Relaxed structures: Hf2CSb

In Hf2CSb, every Hf atom was replaced by Sc, Zr or Nb. Each began in the structure of Hf2CSb, and the atoms and the lattice relaxed within its symmetry.

Hf2CSb (P63/mmc), relaxed in AM05 (VASP):
{"group": "P6_3/mmc", "cell": {"a": 3.362, "c": 13.755}, "sites": [["C", "2a", 0, 0, 0], ["Hf", "4f", "1/3", "2/3", 0.5866], ["Sb", "2c", "1/3", "2/3", 0.25]]}

Hf2CSb (P63/mmc), relaxed in MS1 (VASP):
{"group": "P6_3/mmc", "cell": {"a": 3.379, "c": 13.78}, "sites": [["C", "2a", 0, 0, 0], ["Hf", "4f", "1/3", "2/3", 0.5867], ["Sb", "2c", "1/3", "2/3", 0.25]]}

Hf2CSb (P63/mmc), relaxed in HSE06 (our DFT code):
{"group": "P6_3/mmc", "cell": {"a": 3.413, "c": 13.7}, "sites": [["C", "2a", 0, 0, 0], ["Hf", "4f", "1/3", "2/3", 0.5873], ["Sb", "2c", "1/3", "2/3", 0.25]]}

Hf2CSb (P63/mmc), relaxed in HISS (our DFT code):
{"group": "P6_3/mmc", "cell": {"a": 3.407, "c": 13.645}, "sites": [["C", "2a", 0, 0, 0], ["Hf", "4f", "1/3", "2/3", 0.5874], ["Sb", "2c", "1/3", "2/3", 0.25]]}

Sc2CSb (P63/mmc), relaxed in PBEsol (our DFT code):
{"group": "P6_3/mmc", "cell": {"a": 3.373, "c": 14.197}, "sites": [["C", "2a", 0, 0, 0], ["Sb", "2c", "1/3", "2/3", 0.25], ["Sc", "4f", "1/3", "2/3", 0.5837]]}

Sc2CSb (P63/mmc), relaxed in AM05 (VASP):
{"group": "P6_3/mmc", "cell": {"a": 3.372, "c": 14.224}, "sites": [["C", "2a", 0, 0, 0], ["Sb", "2c", "1/3", "2/3", 0.25], ["Sc", "4f", "1/3", "2/3", 0.5836]]}

Sc2CSb (P63/mmc), relaxed in MS1 (VASP):
{"group": "P6_3/mmc", "cell": {"a": 3.428, "c": 14.27}, "sites": [["C", "2a", 0, 0, 0], ["Sb", "2c", "1/3", "2/3", 0.25], ["Sc", "4f", "1/3", "2/3", 0.5845]]}

Sc2CSb (P63/mmc), relaxed in HSE06 (our DFT code):
{"group": "P6_3/mmc", "cell": {"a": 3.413, "c": 14.163}, "sites": [["C", "2a", 0, 0, 0], ["Sb", "2c", "1/3", "2/3", 0.25], ["Sc", "4f", "1/3", "2/3", 0.5842]]}

Sc2CSb (P63/mmc), relaxed in HISS (our DFT code):
{"group": "P6_3/mmc", "cell": {"a": 3.416, "c": 14.079}, "sites": [["C", "2a", 0, 0, 0], ["Sb", "2c", "1/3", "2/3", 0.25], ["Sc", "4f", "1/3", "2/3", 0.5844]]}

Zr2CSb (P63/mmc), relaxed in AM05 (VASP):
{"group": "P6_3/mmc", "cell": {"a": 3.393, "c": 13.997}, "sites": [["C", "2a", 0, 0, 0], ["Sb", "2c", "1/3", "2/3", 0.25], ["Zr", "4f", "1/3", "2/3", 0.5873]]}

Zr2CSb (P63/mmc), relaxed in MS1 (VASP):
{"group": "P6_3/mmc", "cell": {"a": 3.428, "c": 14.03}, "sites": [["C", "2a", 0, 0, 0], ["Sb", "2c", "1/3", "2/3", 0.25], ["Zr", "4f", "1/3", "2/3", 0.5875]]}

Zr2CSb (P63/mmc), relaxed in HSE06 (our DFT code):
{"group": "P6_3/mmc", "cell": {"a": 3.437, "c": 13.872}, "sites": [["C", "2a", 0, 0, 0], ["Sb", "2c", "1/3", "2/3", 0.25], ["Zr", "4f", "1/3", "2/3", 0.5877]]}

Zr2CSb (P63/mmc), relaxed in HISS (our DFT code):
{"group": "P6_3/mmc", "cell": {"a": 3.436, "c": 13.821}, "sites": [["C", "2a", 0, 0, 0], ["Sb", "2c", "1/3", "2/3", 0.25], ["Zr", "4f", "1/3", "2/3", 0.5878]]}

Nb2CSb (P63/mmc), relaxed in AM05 (VASP):
{"group": "P6_3/mmc", "cell": {"a": 3.304, "c": 13.05}, "sites": [["C", "2a", 0, 0, 0], ["Nb", "4f", "1/3", "2/3", 0.5851], ["Sb", "2c", "1/3", "2/3", 0.25]]}

Nb2CSb (P63/mmc), relaxed in MS1 (VASP):
{"group": "P6_3/mmc", "cell": {"a": 3.339, "c": 13.004}, "sites": [["C", "2a", 0, 0, 0], ["Nb", "4f", "1/3", "2/3", 0.585], ["Sb", "2c", "1/3", "2/3", 0.25]]}

Nb2CSb (P63/mmc), held on the lattice of Hf2CSb, relaxed in AM05 (VASP):
{"group": "P6_3/mmc", "cell": {"a": 3.362, "c": 13.755}, "sites": [["C", "2a", 0, 0, 0], ["Nb", "4f", "1/3", "2/3", 0.5808], ["Sb", "2c", "1/3", "2/3", 0.25]]}

Nb2CSb (P63/mmc), held on the lattice of Hf2CSb, relaxed in MS1 (VASP):
{"group": "P6_3/mmc", "cell": {"a": 3.379, "c": 13.776}, "sites": [["C", "2a", 0, 0, 0], ["Nb", "4f", "1/3", "2/3", 0.5804], ["Sb", "2c", "1/3", "2/3", 0.25]]}

Nb2CSb (P63/mmc), held on the lattice of Hf2CSb, relaxed in HSE06 (our DFT code):
{"group": "P6_3/mmc", "cell": {"a": 3.414, "c": 13.697}, "sites": [["C", "2a", 0, 0, 0], ["Nb", "4f", "1/3", "2/3", 0.5787], ["Sb", "2c", "1/3", "2/3", 0.25]]}

Nb2CSb (P63/mmc), held on the lattice of Hf2CSb, relaxed in HISS (our DFT code):
{"group": "P6_3/mmc", "cell": {"a": 3.407, "c": 13.641}, "sites": [["C", "2a", 0, 0, 0], ["Nb", "4f", "1/3", "2/3", 0.5783], ["Sb", "2c", "1/3", "2/3", 0.25]]}
